Relaxed structures: I4/mcm W5Si3(110) on P3121 AlAsO4(01-12)

2 cells of W5Si3(110) on 1 of AlAsO4(01-12), with [001] along [2-1-10]; the film is strained by +4.0% and +0.7% in the plane and −1.6% along its normal. The learned potential PET-MAD placed the film on the substrate, for up to three pairs of terminations. DFT then relaxed up to 6 Å on each side of the interface, with the rest of the substrate held and the rest of the film rigid, and the same atoms of each slab alone.

The interface (18 Al, 18 As, 72 O, 24 Si and 40 W atoms), relaxed in r2SCAN+rVV10:
172
Lattice="4.9585 0 0 0 14.1191 0 0 0 48" pbc="T T F"
O 3.459 9.316 7.383
O 2.095 3.025 7.849
O 4.76 0.698 8.288
O 4.281 5.431 8.277
O 1.508 7.55 8.301
As 3.171 4.163 8.684
As 2.613 8.801 8.656
Al 0.727 2.214 8.767
O 2.534 13.107 8.833
Al 0.78 6.212 9.141
O 0.008 12.183 9.145
As 4.095 13.603 9.241
O 4.285 3.105 9.385
O 1.953 4.907 9.548
O 1.782 10.094 9.474
Al 1.63 11.778 9.566
O 3.569 8.296 10.006
O 1.459 1.613 10.236
O 0.967 6.855 10.791
O 3.972 13.967 10.896
O 1.796 12.07 11.535
Al 3.614 8.933 11.619
O 4.242 5.036 11.705
As 1.125 1.987 11.834
O 4.547 10.475 11.943
Al 2.819 13.523 12.132
O 1.927 3.401 12.212
As 0.222 6.349 12.18
O 4.486 2.2 12.273
O 2.071 9.417 12.333
Al 3.6 3.691 12.57
O 4.238 7.649 12.637
As 1.114 10.758 12.561
O 1.722 0.654 12.652
O 1.236 5.972 13.474
O 3.72 13.052 13.548
O 1.241 11.162 14.192
O 3.716 4.123 14.266
O 1.759 2.447 15.104
O 4.201 9.442 15.088
Al 1.12 6.404 15.17
As 3.593 13.457 15.18
O 4.437 0.767 15.475
O 2.001 7.886 15.497
As 2.731 3.742 15.574
Al 0.239 10.801 15.574
O 4.437 6.716 15.674
O 2.001 13.716 15.652
Al 1.12 1.079 15.978
O 1.759 5.036 16.045
As 3.593 8.146 15.969
O 4.201 12.161 16.061
O 3.716 3.36 16.882
O 1.241 10.44 16.956
O 3.72 8.55 17.601
O 1.236 1.511 17.675
O 1.722 6.83 18.496
O 4.238 13.954 18.512
Al 3.6 3.792 18.579
As 1.114 10.845 18.588
O 4.48 5.274 18.905
O 1.958 12.274 18.883
As 0.252 1.13 18.983
Al 2.718 8.189 18.983
O 1.958 4.104 19.082
O 4.48 11.104 19.06
As 1.114 5.533 19.378
Al 3.6 12.586 19.387
O 4.238 2.424 19.453
O 1.722 9.549 19.469
O 1.236 0.748 20.291
O 3.72 7.828 20.364
O 1.241 5.938 21.009
O 3.716 13.018 21.083
O 1.661 11.394 21.805
Al 1.114 1.217 21.994
O 4.103 4.254 22.002
As 3.606 8.268 21.978
O 4.443 9.692 22.245
As 2.666 12.63 22.336
O 1.997 2.674 22.399
Al 0.206 5.581 22.359
O 4.432 1.564 22.47
O 2.027 8.552 22.452
Al 1.117 10.025 22.751
O 1.795 13.966 22.841
As 3.572 2.937 22.893
O 4.254 7 22.859
O 1.272 5.116 23.681
O 3.45 12.078 23.713
O 1.183 10.552 24.432
O 3.747 3.302 24.542
O 4.678 0.03 24.872
As 1.156 5.829 25.182
O 2.03 7.258 25.163
O 1.616 1.877 25.302
Al 3.566 12.865 25.27
O 4.192 8.973 25.431
O 4.502 6.084 25.531
As 0.366 10.143 25.831
Al 2.708 3.07 25.951
As 0.724 0.658 26.098
Al 3.527 7.49 26.105
O 2.086 13.444 26.17
O 1.854 4.666 26.281
O 4.453 11.6 26.288
O 1.489 9.715 27.016
O 3.407 2.619 27.551
Si 2.122 13.407 28.084
W 4.573 0.834 28.313
W 1.878 5.45 28.376
Si 4.392 6.584 28.366
W 1.901 7.962 28.39
W 4.528 12.306 28.401
W 2.085 1.741 29.194
W 4.365 4.084 29.18
W 1.966 11.134 29.226
W 4.382 9.036 29.358
Si 1.938 4.099 30.468
Si 4.535 1.872 30.573
Si 1.924 8.923 30.619
Si 4.436 11.226 30.594
W 0.766 13.576 30.597
W 3.23 13.602 30.599
W 0.708 6.517 30.663
W 3.181 6.52 30.677
W 1.978 1.972 31.87
W 4.439 4.097 31.855
W 4.419 8.983 31.907
W 1.968 11.148 31.889
W 4.446 0.941 32.919
W 1.939 5.092 32.887
Si 4.428 6.542 32.895
W 4.447 12.185 32.913
Si 1.966 13.623 32.856
W 1.94 8.001 32.954
Si 0.72 3.027 33.923
Si 3.199 3.028 33.925
Si 0.72 10.088 33.925
Si 3.2 10.086 33.923
W 1.958 0.929 34.909
W 4.439 5.128 34.908
W 4.438 7.988 34.909
W 1.959 12.188 34.908
Si 1.959 6.558 35.007
Si 4.439 13.618 35.007
W 4.441 1.972 35.934
W 1.961 4.08 35.935
W 1.962 9.032 35.934
W 4.44 11.14 35.935
W 0.717 6.558 37.214
W 3.204 6.559 37.213
W 0.724 13.618 37.213
W 3.196 13.618 37.214
Si 1.963 1.886 37.274
Si 4.438 4.168 37.273
Si 4.442 8.946 37.274
Si 1.959 11.228 37.273
W 4.442 1.893 38.644
W 1.96 4.162 38.644
W 1.963 8.953 38.644
W 4.439 11.222 38.644
W 1.957 0.899 39.568
W 4.441 5.164 39.569
Si 1.96 6.559 39.575
W 4.436 7.958 39.568
W 1.962 12.223 39.569
Si 4.439 13.618 39.575
Si 0.716 3.034 40.636
Si 3.194 3.028 40.63
Si 0.715 10.088 40.63
Si 3.196 10.094 40.636

The slab of P3121 AlAsO4(01-12) alone (18 Al, 18 As and 72 O atoms), relaxed in r2SCAN+rVV10:
108
Lattice="4.9585 0 0 0 14.1191 0 0 0 33.6" pbc="T T F"
O 3.459 9.316 6.928
O 2.095 3.025 7.394
O 4.76 0.698 7.833
O 4.281 5.431 7.822
O 1.508 7.55 7.845
As 3.171 4.163 8.228
As 2.613 8.801 8.201
Al 0.727 2.214 8.311
O 2.534 13.107 8.377
Al 0.78 6.212 8.685
O 0.008 12.183 8.69
As 4.095 13.603 8.785
O 4.285 3.105 8.93
O 1.782 10.094 9.018
O 1.953 4.907 9.092
Al 1.63 11.778 9.111
O 3.569 8.296 9.551
O 1.459 1.613 9.78
O 0.967 6.855 10.335
O 3.972 13.967 10.441
O 1.796 12.07 11.08
O 4.242 5.036 11.249
Al 3.614 8.933 11.163
As 1.125 1.987 11.378
O 4.547 10.475 11.487
As 0.222 6.349 11.725
Al 2.819 13.523 11.677
O 4.486 2.2 11.818
O 1.927 3.401 11.756
O 2.071 9.417 11.877
Al 3.6 3.691 12.114
As 1.114 10.758 12.105
O 1.722 0.654 12.196
O 4.238 7.649 12.181
O 1.236 5.972 13.018
O 3.72 13.052 13.092
O 1.241 11.162 13.737
O 3.716 4.123 13.811
O 1.759 2.447 14.648
O 4.201 9.442 14.632
Al 1.12 6.404 14.715
As 3.593 13.457 14.724
O 4.437 0.767 15.019
O 2.001 7.886 15.041
As 2.731 3.742 15.119
Al 0.239 10.801 15.119
O 4.437 6.716 15.218
O 2.001 13.716 15.196
Al 1.12 1.079 15.523
As 3.593 8.146 15.514
O 1.759 5.036 15.589
O 4.201 12.161 15.605
O 3.716 3.36 16.427
O 1.241 10.44 16.5
O 3.72 8.55 17.145
O 1.236 1.511 17.219
O 1.722 6.83 18.041
Al 3.6 3.792 18.123
As 1.114 10.845 18.132
O 4.238 13.954 18.056
O 4.48 5.274 18.45
O 1.958 12.274 18.427
As 0.252 1.13 18.527
Al 2.718 8.189 18.527
O 1.958 4.104 18.627
O 4.48 11.104 18.605
As 1.114 5.533 18.922
Al 3.6 12.586 18.931
O 4.238 2.424 18.998
O 1.722 9.549 19.013
O 1.236 0.748 19.835
O 3.72 7.828 19.909
O 1.241 5.938 20.554
O 3.716 13.018 20.627
O 4.069 4.268 21.502
As 3.659 8.334 21.504
O 1.954 11.236 21.506
Al 1.073 1.155 21.568
O 1.956 2.684 21.659
O 4.622 9.666 21.681
O 4.345 1.506 21.907
Al 0.226 5.521 21.9
As 2.786 12.624 21.95
O 2.121 8.511 22.119
As 3.49 2.892 22.278
O 1.678 13.816 22.314
O 4.228 6.99 22.512
Al 1.203 10.011 22.48
O 1.265 5.04 23.197
O 3.832 12.397 23.233
O 1.282 1.6 24.004
O 3.528 3.174 23.953
O 1.262 10.495 24.122
Al 3.751 7.323 24.401
O 4.14 8.963 24.449
As 1.214 5.582 24.797
O 2.115 6.981 24.832
Al 3.671 12.683 24.972
Al 2.201 2.764 25.051
O 4.603 6.014 25.163
O 1.991 13.132 25.227
As 1.162 0.457 25.3
As 0.241 9.965 25.41
O 4.508 0.06 25.473
O 1.685 4.295 25.742
O 4.249 11.309 25.816
O 1.911 1.565 26.365
O 0.954 9.182 26.616

The strained slab of I4/mcm W5Si3(110) alone (24 Si and 40 W atoms), relaxed in r2SCAN+rVV10:
64
Lattice="4.9585 0 0 0 14.1191 0 0 0 25.6" pbc="T T F"
Si 4.351 6.516 6.51
Si 1.872 13.576 6.51
W 4.351 0.721 6.798
W 1.872 5.251 6.798
W 1.872 7.78 6.798
W 4.351 12.311 6.798
W 1.872 1.858 7.656
W 4.351 4.115 7.656
W 4.351 8.918 7.656
W 1.872 11.175 7.656
Si 4.352 1.875 8.946
Si 1.872 4.098 8.947
Si 1.872 8.935 8.946
Si 4.351 11.157 8.947
W 0.633 6.516 8.983
W 3.111 6.516 8.983
W 0.632 13.576 8.983
W 3.112 13.576 8.983
W 1.872 1.914 10.277
W 4.351 4.059 10.277
W 4.352 8.973 10.277
W 1.872 11.119 10.277
Si 4.351 6.516 11.24
Si 1.872 13.576 11.24
W 4.351 0.908 11.283
W 1.872 5.064 11.284
W 1.871 7.968 11.283
W 4.351 12.124 11.284
Si 0.633 2.985 12.303
Si 3.112 2.987 12.304
Si 0.632 10.046 12.304
Si 3.112 10.045 12.303
W 1.871 0.887 13.289
W 4.351 5.086 13.287
W 4.35 7.947 13.289
W 1.872 12.146 13.287
Si 1.872 6.517 13.386
Si 4.351 13.576 13.386
W 4.354 1.931 14.314
W 1.874 4.039 14.315
W 1.875 8.99 14.314
W 4.353 11.098 14.315
W 0.629 6.517 15.593
W 3.116 6.517 15.593
W 0.637 13.577 15.593
W 3.108 13.576 15.593
Si 1.876 1.845 15.654
Si 4.351 4.127 15.653
Si 4.355 8.904 15.654
Si 1.872 11.186 15.653
W 4.355 1.852 17.023
W 1.873 4.12 17.024
W 1.876 8.911 17.023
W 4.352 11.18 17.024
W 1.87 0.857 17.948
W 4.354 5.122 17.949
W 4.349 7.917 17.948
W 1.874 12.182 17.949
Si 1.873 6.517 17.955
Si 4.352 13.576 17.955
Si 0.629 2.993 19.016
Si 3.107 2.986 19.01
Si 0.627 10.046 19.01
Si 3.108 10.052 19.016

The interface (18 Al, 18 As, 72 O, 24 Si and 40 W atoms), relaxed in r2SCAN+rVV10:
172
Lattice="4.9585 0 0 0 14.1191 0 0 0 48" pbc="T T F"
O 3.459 9.316 6.938
O 2.095 3.025 7.404
O 4.76 0.698 7.843
O 4.281 5.431 7.832
O 1.508 7.55 7.856
As 3.171 4.163 8.239
As 2.613 8.801 8.211
Al 0.727 2.214 8.322
O 2.534 13.107 8.388
Al 0.78 6.212 8.696
O 0.008 12.183 8.7
As 4.095 13.603 8.796
O 4.285 3.105 8.941
O 1.782 10.094 9.029
O 1.953 4.907 9.103
Al 1.63 11.778 9.121
O 3.569 8.296 9.561
O 1.459 1.613 9.791
O 0.967 6.855 10.346
O 3.972 13.967 10.451
O 1.796 12.07 11.091
Al 3.614 8.933 11.174
O 4.242 5.036 11.26
As 1.125 1.987 11.389
O 4.547 10.475 11.498
As 0.222 6.349 11.735
Al 2.819 13.523 11.688
O 4.486 2.2 11.828
O 1.927 3.401 11.767
O 2.071 9.417 11.888
Al 3.6 3.691 12.125
As 1.114 10.758 12.116
O 1.722 0.654 12.207
O 4.238 7.649 12.192
O 1.236 5.972 13.029
O 3.72 13.052 13.103
O 1.241 11.162 13.748
O 3.716 4.123 13.821
O 4.201 9.442 14.643
O 1.759 2.447 14.659
Al 1.12 6.404 14.725
As 3.593 13.457 14.735
O 4.437 0.767 15.03
As 2.731 3.742 15.129
O 2.001 7.886 15.052
Al 0.239 10.801 15.129
O 4.437 6.716 15.229
O 2.001 13.716 15.207
Al 1.12 1.079 15.533
As 3.593 8.146 15.524
O 1.759 5.036 15.6
O 4.201 12.161 15.616
O 3.716 3.36 16.438
O 1.241 10.44 16.511
O 1.236 1.511 17.23
O 3.72 8.55 17.156
Al 3.6 3.792 18.134
O 1.722 6.83 18.052
As 1.114 10.845 18.143
O 4.238 13.954 18.067
O 1.958 12.274 18.438
As 0.252 1.13 18.538
O 4.48 5.274 18.46
Al 2.718 8.189 18.538
O 1.958 4.104 18.637
O 4.48 11.104 18.615
As 1.114 5.533 18.933
Al 3.6 12.586 18.942
O 4.238 2.424 19.009
O 1.722 9.549 19.024
O 1.236 0.748 19.846
O 3.72 7.828 19.92
O 1.241 5.938 20.564
O 3.716 13.018 20.638
Al 1.146 1.197 21.533
As 3.623 8.265 21.536
O 4.213 4.239 21.717
O 1.827 11.38 21.69
O 4.464 9.695 21.824
O 2.015 2.675 21.937
O 4.453 1.497 22.003
Al 0.291 5.63 22.002
O 2.036 8.513 21.994
As 2.813 12.698 22.012
As 3.6 2.869 22.443
O 4.26 7.01 22.427
Al 1.134 9.955 22.411
O 1.846 14.002 22.428
O 1.39 5.393 23.337
O 3.901 12.43 23.256
O 3.7 2.962 24.115
O 1.144 10.097 24.157
As 1.089 5.576 24.982
Al 3.773 12.796 24.974
O 3.995 8.588 25.236
O 4.405 5.775 25.26
O 2.096 13.061 25.306
As 0.08 9.88 25.419
O 4.724 0.019 25.602
Al 2.849 2.995 25.613
O 1.913 6.884 25.627
O 1.554 4.134 25.695
O 4.244 11.302 25.775
Al 3.601 7.086 26.198
O 2.136 1.468 26.329
As 1.22 13.925 26.487
O 1.034 9.537 26.821
O 3.787 3.01 27.107
Si 2.866 1.738 27.942
Si 0.289 8.631 28.101
W 4.047 3.988 28.932
Si 1.549 5.224 28.882
W 4.039 6.599 28.92
Si 3.962 12.201 28.876
W 1.503 10.877 29.034
W 1.475 13.529 28.973
W 3.99 0.515 29.783
W 1.488 2.775 29.819
W 3.902 9.813 29.847
W 1.664 7.63 29.87
Si 1.514 0.539 31.196
Si 3.995 2.77 31.162
Si 4.046 7.568 31.216
Si 1.501 9.836 31.249
W 0.276 12.24 31.249
W 0.308 5.192 31.26
W 2.786 5.164 31.263
W 2.754 12.236 31.261
W 4.003 0.574 32.535
W 1.524 2.767 32.536
W 4.006 9.791 32.541
W 1.544 7.618 32.557
Si 1.538 5.195 33.5
Si 4.002 12.251 33.493
W 4.011 3.764 33.573
W 4.005 6.624 33.568
W 1.532 10.823 33.573
W 1.526 13.684 33.568
Si 0.29 1.664 34.554
Si 2.77 1.663 34.553
Si 0.291 8.722 34.553
Si 2.769 8.724 34.554
W 1.53 3.764 35.537
W 1.529 6.624 35.539
W 4.009 10.824 35.537
W 4.008 13.684 35.539
Si 4.009 5.194 35.636
Si 1.53 12.254 35.636
W 1.535 0.606 36.568
W 4.008 2.719 36.57
W 4.014 7.666 36.568
W 1.529 9.779 36.57
Si 4.024 0.53 37.884
Si 1.514 2.796 37.883
W 0.288 5.168 37.853
W 2.772 5.218 37.851
Si 1.545 7.59 37.884
Si 3.993 9.855 37.883
W 2.767 12.228 37.853
W 0.293 12.278 37.851
W 1.653 0.553 39.273
W 3.889 2.772 39.273
W 4.132 7.613 39.273
W 1.41 9.831 39.273
W 1.492 3.795 40.129
W 1.575 6.604 40.133
W 3.971 10.854 40.129
W 4.054 13.663 40.133
Si 4.008 5.192 40.244
Si 1.529 12.252 40.244
Si 0.291 1.666 41.106
Si 2.77 8.726 41.106

The strained slab of I4/mcm W5Si3(110) alone (24 Si and 40 W atoms), relaxed in r2SCAN+rVV10:
64
Lattice="4.9585 0 0 0 14.1191 0 0 0 26.88" pbc="T T F"
Si 2.714 1.615 6.93
Si 0.235 8.674 6.931
Si 1.476 5.145 7.71
Si 3.955 12.205 7.71
W 3.9 3.744 7.903
W 4.007 6.544 7.903
W 1.421 10.804 7.903
W 1.528 13.604 7.903
W 4.091 0.528 8.745
W 1.337 2.703 8.745
W 1.612 7.587 8.745
W 3.816 9.762 8.745
Si 1.468 0.477 10.126
Si 3.962 2.754 10.128
W 2.707 5.098 10.114
W 0.243 5.191 10.114
Si 3.947 7.537 10.126
Si 1.482 9.813 10.128
W 0.228 12.158 10.114
W 2.722 12.251 10.114
W 3.968 0.538 11.421
W 1.461 2.692 11.422
W 1.489 7.598 11.421
W 3.941 9.751 11.422
Si 1.475 5.145 12.369
Si 3.954 12.204 12.369
W 3.957 3.714 12.457
W 3.951 6.575 12.452
W 1.477 10.774 12.457
W 1.472 13.634 12.452
Si 0.236 1.615 13.438
Si 2.716 1.613 13.437
Si 0.236 8.673 13.437
Si 2.715 8.674 13.438
W 1.476 3.714 14.421
W 1.474 6.574 14.423
W 3.955 10.774 14.421
W 3.954 13.634 14.423
Si 3.955 5.145 14.521
Si 1.475 12.204 14.521
W 1.481 0.556 15.452
W 3.954 2.67 15.454
W 3.96 7.616 15.452
W 1.475 9.729 15.454
W 0.234 5.119 16.738
W 2.718 5.169 16.735
W 0.239 12.228 16.735
W 2.713 12.178 16.738
Si 3.97 0.481 16.768
Si 1.46 2.746 16.767
Si 1.491 7.54 16.768
Si 3.939 9.806 16.767
W 1.598 0.503 18.157
W 3.835 2.722 18.157
W 4.078 7.563 18.157
W 1.356 9.782 18.157
W 1.438 3.745 19.013
W 1.52 6.554 19.017
W 3.917 10.805 19.013
W 4 13.614 19.017
Si 3.954 5.143 19.128
Si 1.474 12.202 19.128
Si 0.237 1.617 19.99
Si 2.716 8.676 19.99

The interface (18 Al, 18 As, 72 O, 24 Si and 40 W atoms), relaxed in r2SCAN+rVV10:
172
Lattice="4.9585 0 0 0 14.1191 0 0 0 48" pbc="T T F"
O 3.459 9.316 7.25
O 2.095 3.025 7.716
O 4.281 5.431 8.144
O 4.76 0.698 8.155
O 1.508 7.55 8.168
As 2.613 8.801 8.523
Al 0.727 2.214 8.634
As 3.171 4.163 8.551
O 2.534 13.107 8.7
Al 0.78 6.212 9.007
O 0.008 12.183 9.012
As 4.095 13.603 9.107
O 4.285 3.105 9.252
O 1.782 10.094 9.341
O 1.953 4.907 9.414
Al 1.63 11.778 9.433
O 3.569 8.296 9.873
O 1.459 1.613 10.103
O 0.967 6.855 10.658
O 3.972 13.967 10.763
O 1.796 12.07 11.402
Al 3.614 8.933 11.486
O 4.242 5.036 11.571
As 1.125 1.987 11.701
O 4.547 10.475 11.81
As 0.222 6.349 12.047
Al 2.819 13.523 11.999
O 4.486 2.2 12.14
O 1.927 3.401 12.079
O 2.071 9.417 12.199
Al 3.6 3.691 12.437
As 1.114 10.758 12.428
O 1.722 0.654 12.519
O 4.238 7.649 12.503
O 1.236 5.972 13.341
O 3.72 13.052 13.415
O 3.716 4.123 14.133
O 1.241 11.162 14.059
O 1.759 2.447 14.97
Al 1.12 6.404 15.037
O 4.201 9.442 14.955
As 3.593 13.457 15.046
O 4.437 0.767 15.342
As 2.731 3.742 15.441
O 2.001 7.886 15.364
Al 0.239 10.801 15.441
O 4.437 6.716 15.541
O 2.001 13.716 15.519
Al 1.12 1.079 15.845
As 3.593 8.146 15.836
O 1.759 5.036 15.912
O 4.201 12.161 15.927
O 3.716 3.36 16.749
O 1.241 10.44 16.823
O 1.236 1.511 17.541
O 3.72 8.55 17.468
Al 3.6 3.792 18.445
O 1.722 6.83 18.363
O 4.238 13.954 18.379
As 1.114 10.845 18.455
As 0.252 1.13 18.849
O 4.48 5.274 18.772
Al 2.718 8.189 18.849
O 1.958 12.274 18.75
O 1.958 4.104 18.949
O 4.48 11.104 18.927
As 1.114 5.533 19.244
O 4.238 2.424 19.32
O 1.722 9.549 19.336
Al 3.6 12.586 19.253
O 1.236 0.748 20.157
O 3.72 7.828 20.231
O 1.241 5.938 20.876
O 3.716 13.018 20.95
O 4.196 4.259 21.749
O 1.747 11.407 21.748
Al 1.101 1.206 21.836
As 3.577 8.236 21.846
O 1.972 2.703 22.127
O 4.4 9.672 22.141
O 4.4 1.519 22.263
Al 0.241 5.605 22.282
O 1.978 8.499 22.257
As 2.723 12.681 22.263
Al 1.109 9.994 22.535
As 3.569 2.943 22.572
O 4.192 6.971 22.746
O 1.767 13.981 22.721
O 3.648 12.3 23.606
O 1.196 5.294 23.716
O 3.691 3.303 24.19
O 1.265 10.387 24.227
As 1.308 5.659 25.35
Al 3.7 12.747 25.318
O 2.248 7.038 25.568
O 4.516 8.64 25.552
As 0.462 10.043 25.63
O 4.757 14.096 25.59
Al 2.942 2.908 25.704
O 1.947 1.492 25.766
O 2.01 4.36 26.14
O 4.784 5.928 26.096
O 4.461 11.328 26.101
O 2.182 12.966 26.154
Al 3.739 7.312 26.468
As 1.171 0.192 26.587
O 1.804 9.796 26.691
O 4.302 2.784 26.782
Si 4.332 2.678 28.374
Si 1.791 9.711 28.365
Si 4.313 9.677 28.549
Si 1.857 2.7 28.615
W 0.674 0.447 29.279
Si 0.593 6.185 29.328
Si 3.111 13.189 29.321
W 3.1 7.557 29.362
W 3.047 4.884 29.452
W 0.577 11.843 29.469
W 3.191 1.423 30.332
W 3.014 10.837 30.336
W 0.512 3.833 30.367
W 0.665 8.52 30.378
Si 0.613 1.468 31.675
Si 3.081 3.758 31.71
W 1.85 6.115 31.727
W 4.331 6.198 31.73
Si 3.088 8.537 31.698
Si 0.606 10.819 31.73
W 4.337 13.171 31.708
W 1.856 13.252 31.709
W 3.106 1.577 33.02
W 0.587 3.679 33.046
W 0.622 8.641 33.041
W 3.071 10.748 33.043
Si 0.61 6.172 33.964
Si 3.089 13.231 33.964
W 0.605 0.542 34.06
W 3.09 4.741 34.064
W 3.084 7.602 34.06
W 0.611 11.801 34.064
Si 1.849 2.64 35.045
Si 4.328 2.642 35.046
Si 1.849 9.701 35.046
Si 4.328 9.7 35.045
W 3.088 0.545 36.029
W 0.609 4.741 36.028
W 0.609 7.604 36.029
W 3.088 11.801 36.028
Si 3.087 6.171 36.099
Si 0.608 13.231 36.099
W 0.612 1.563 37.066
W 3.091 3.72 37.066
W 3.092 8.622 37.066
W 0.611 10.78 37.066
W 1.854 6.171 38.343
W 4.324 6.172 38.344
W 1.845 13.232 38.344
W 4.333 13.23 38.343
Si 3.091 1.548 38.374
Si 0.608 3.735 38.371
Si 0.612 8.608 38.374
Si 3.087 10.794 38.371
W 0.615 1.452 39.706
W 3.091 3.835 39.705
W 3.094 8.511 39.706
W 0.612 10.895 39.705
W 3.089 0.374 40.526
W 0.612 4.914 40.523
W 0.61 7.434 40.526
W 3.091 11.974 40.523
Si 3.087 6.172 40.766
Si 0.607 13.231 40.766

The strained slab of I4/mcm W5Si3(110) alone (24 Si and 40 W atoms), relaxed in r2SCAN+rVV10:
64
Lattice="4.9585 0 0 0 14.1191 0 0 0 25.6" pbc="T T F"
Si 1.821 2.599 6.647
Si 4.3 2.599 6.647
Si 1.821 9.659 6.647
Si 4.3 9.659 6.647
Si 0.581 6.129 7.561
Si 3.061 13.189 7.561
W 0.581 0.456 7.69
W 3.061 4.742 7.69
W 3.06 7.515 7.69
W 0.581 11.802 7.69
W 3.06 1.465 8.62
W 0.582 3.734 8.62
W 0.581 8.525 8.62
W 3.061 10.794 8.62
Si 0.582 1.448 9.962
Si 3.06 3.751 9.964
W 1.815 6.13 9.971
W 4.305 6.129 9.972
Si 3.061 8.508 9.962
Si 0.581 10.811 9.964
W 1.826 13.188 9.972
W 4.295 13.189 9.971
W 3.06 1.554 11.277
W 0.582 3.644 11.278
W 0.58 8.614 11.277
W 3.061 10.704 11.278
Si 0.582 6.129 12.214
Si 3.061 13.188 12.214
W 0.578 0.499 12.31
W 3.063 4.698 12.314
W 3.057 7.559 12.31
W 0.583 11.758 12.314
Si 1.822 2.597 13.295
Si 4.3 2.599 13.296
Si 1.821 9.658 13.296
Si 4.301 9.657 13.295
W 3.061 0.502 14.279
W 0.582 4.698 14.278
Si 3.06 6.128 14.349
W 0.582 7.562 14.279
W 3.061 11.758 14.278
Si 0.581 13.188 14.349
W 0.585 1.52 15.316
W 3.063 3.677 15.316
W 3.064 8.579 15.316
W 0.584 10.737 15.316
Si 3.064 1.505 16.624
Si 0.581 3.692 16.621
W 1.827 6.128 16.593
W 4.297 6.13 16.594
Si 0.584 8.565 16.624
Si 3.06 10.752 16.621
W 1.818 13.189 16.594
W 4.306 13.187 16.593
W 0.587 1.409 17.956
W 3.063 3.792 17.955
W 3.066 8.469 17.956
W 0.584 10.852 17.955
W 3.062 0.331 18.776
W 0.584 4.871 18.773
W 0.582 7.391 18.776
W 3.064 11.931 18.773
Si 3.059 6.129 19.016
Si 0.58 13.189 19.016
